Relaxed structures: R-3c Cr2O3(01-12) on R-3c Fe2O3(01-12)

1 cell of Cr2O3(01-12) on 1 of Fe2O3(01-12), with [2-1-10] along [2-1-10]; the film is strained by +1.0% and +0.7% in the plane and −2.0% along its normal. The learned potential PET-MAD placed the film on the substrate, for up to three pairs of terminations. DFT then relaxed up to 6 Å on each side of the interface, with the rest of the substrate held and the rest of the film rigid, and the same atoms of each slab alone.

The interface (20 Cr, 24 Fe and 66 O atoms), relaxed in r2SCAN+rVV10:
110
Lattice="4.9925 0 0 0 5.3997 0 0 0 51.2" pbc="T T F"
O 1.752 1.476 6.52
O 0.748 4.176 6.519
Fe 0.171 0.567 6.939
Fe 2.327 3.267 6.94
O 4.027 2.062 7.486
O 3.464 4.761 7.486
Fe 2.541 0.875 8.293
Fe 4.95 3.574 8.292
O 0.787 0.126 8.731
O 1.712 2.824 8.731
O 3.268 1.038 10.076
O 4.223 3.739 10.075
Fe 0.003 0.26 10.449
Fe 2.494 2.961 10.45
O 0.962 1.763 11.174
O 1.534 4.463 11.174
Fe 2.496 0.539 11.947
Fe 0 3.239 11.947
O 3.263 2.472 12.298
O 4.225 5.172 12.298
O 1.729 0.662 13.707
O 0.767 3.362 13.707
Fe 2.496 2.595 14.058
Fe 0 5.295 14.058
O 4.03 1.371 14.83
O 3.458 4.071 14.83
Fe 2.496 0.147 15.603
Fe 0 2.847 15.603
O 1.729 2.08 15.954
O 0.767 4.78 15.954
O 3.263 0.27 17.363
O 4.225 2.97 17.363
Fe 2.496 2.203 17.714
Fe 0 4.903 17.714
O 0.962 0.98 18.486
O 1.534 3.679 18.486
Fe 0 2.455 19.259
Fe 2.496 5.155 19.259
O 3.263 1.689 19.61
O 4.225 4.389 19.61
O 0.767 2.578 21.019
O 1.729 5.278 21.019
Fe 2.496 1.812 21.37
Fe 0 4.511 21.37
O 4.031 0.596 22.131
O 3.457 3.297 22.131
Fe 4.986 2.078 22.897
Fe 2.501 4.78 22.895
O 1.723 1.323 23.242
O 0.771 4.024 23.244
O 4.215 2.239 24.641
O 3.268 4.944 24.645
Fe 2.476 1.49 24.994
Fe 0.015 4.19 24.992
O 0.957 0.277 25.756
O 1.538 2.974 25.753
Fe 4.96 1.758 26.518
Fe 2.512 4.449 26.498
O 3.248 0.979 26.895
O 4.234 3.674 26.875
O 0.787 1.925 28.287
O 1.723 4.625 28.287
Cr 2.503 1.055 28.671
Cr 4.986 3.747 28.686
O 3.464 2.629 29.375
O 4.028 5.329 29.379
Cr 0.001 1.506 30.084
Cr 2.496 4.208 30.07
O 1.719 0.632 30.476
O 0.778 3.333 30.48
O 4.214 1.546 31.878
O 3.265 4.245 31.876
Cr 2.487 0.681 32.267
Cr 0.001 3.382 32.269
O 1.518 2.243 32.968
O 0.969 4.944 32.968
Cr 4.974 1.066 33.681
Cr 2.505 3.765 33.681
O 3.239 0.392 34.074
O 4.24 3.092 34.074
O 0.743 1.245 35.453
O 1.744 3.946 35.452
Cr 2.478 0.572 35.844
Cr 0.01 3.272 35.844
O 3.51 1.965 36.538
O 3.97 4.663 36.539
Cr 0.008 0.658 37.232
Cr 2.478 3.358 37.232
O 0.743 2.685 37.625
O 1.744 5.384 37.625
O 4.241 0.839 39.003
O 3.239 3.538 39.004
Cr 2.506 0.165 39.395
Cr 4.974 2.865 39.395
O 1.473 1.556 40.09
O 1.014 4.257 40.09
Cr 0.009 0.368 40.824
Cr 2.477 3.067 40.822
O 4.21 2.317 41.218
O 3.271 5.016 41.219
O 0.782 0.505 42.547
O 1.707 3.206 42.548
Cr 4.945 2.463 42.995
Cr 2.536 5.164 42.995
O 3.464 1.273 43.803
O 4.019 3.971 43.804
Cr 0.162 0.072 44.342
Cr 2.326 2.772 44.342
O 0.748 1.863 44.762
O 1.741 4.563 44.759

The strained slab of R-3c Cr2O3(01-12) alone (20 Cr and 30 O atoms), relaxed in r2SCAN+rVV10:
50
Lattice="4.9925 0 0 0 5.3997 0 0 0 30.24" pbc="T T F"
O 0.79 2.016 6.899
O 1.693 4.716 6.899
Cr 2.375 1.086 7.346
Cr 0.108 3.786 7.346
O 3.461 2.67 7.897
O 4.014 5.37 7.897
Cr 4.964 1.536 8.618
Cr 2.512 4.235 8.617
O 1.703 0.66 9.082
O 0.78 3.36 9.082
O 4.205 1.559 10.459
O 3.27 4.259 10.459
Cr 2.494 0.691 10.865
Cr 4.981 3.391 10.865
O 1.515 2.249 11.563
O 0.968 4.949 11.563
Cr 4.973 1.071 12.27
Cr 2.503 3.77 12.27
O 3.237 0.398 12.663
O 4.238 3.097 12.662
O 0.741 1.251 14.042
O 1.742 3.952 14.041
Cr 2.476 0.578 14.433
Cr 0.008 3.277 14.433
O 3.508 1.97 15.127
O 3.968 4.669 15.128
Cr 0.006 0.663 15.821
Cr 2.476 3.364 15.821
O 0.741 2.69 16.214
O 1.742 5.39 16.214
O 4.239 0.845 17.592
O 3.237 3.543 17.593
Cr 2.504 0.17 17.984
Cr 4.973 2.87 17.984
O 1.471 1.562 18.679
O 1.012 4.263 18.678
Cr 0.007 0.373 19.412
Cr 2.475 3.073 19.411
O 4.208 2.322 19.807
O 3.269 5.021 19.808
O 0.78 0.511 21.136
O 1.705 3.211 21.136
Cr 4.943 2.469 21.584
Cr 2.534 5.17 21.584
O 3.462 1.278 22.392
O 4.017 3.977 22.393
Cr 0.16 0.078 22.931
Cr 2.324 2.778 22.931
O 1.739 4.569 23.348
O 0.745 1.868 23.351
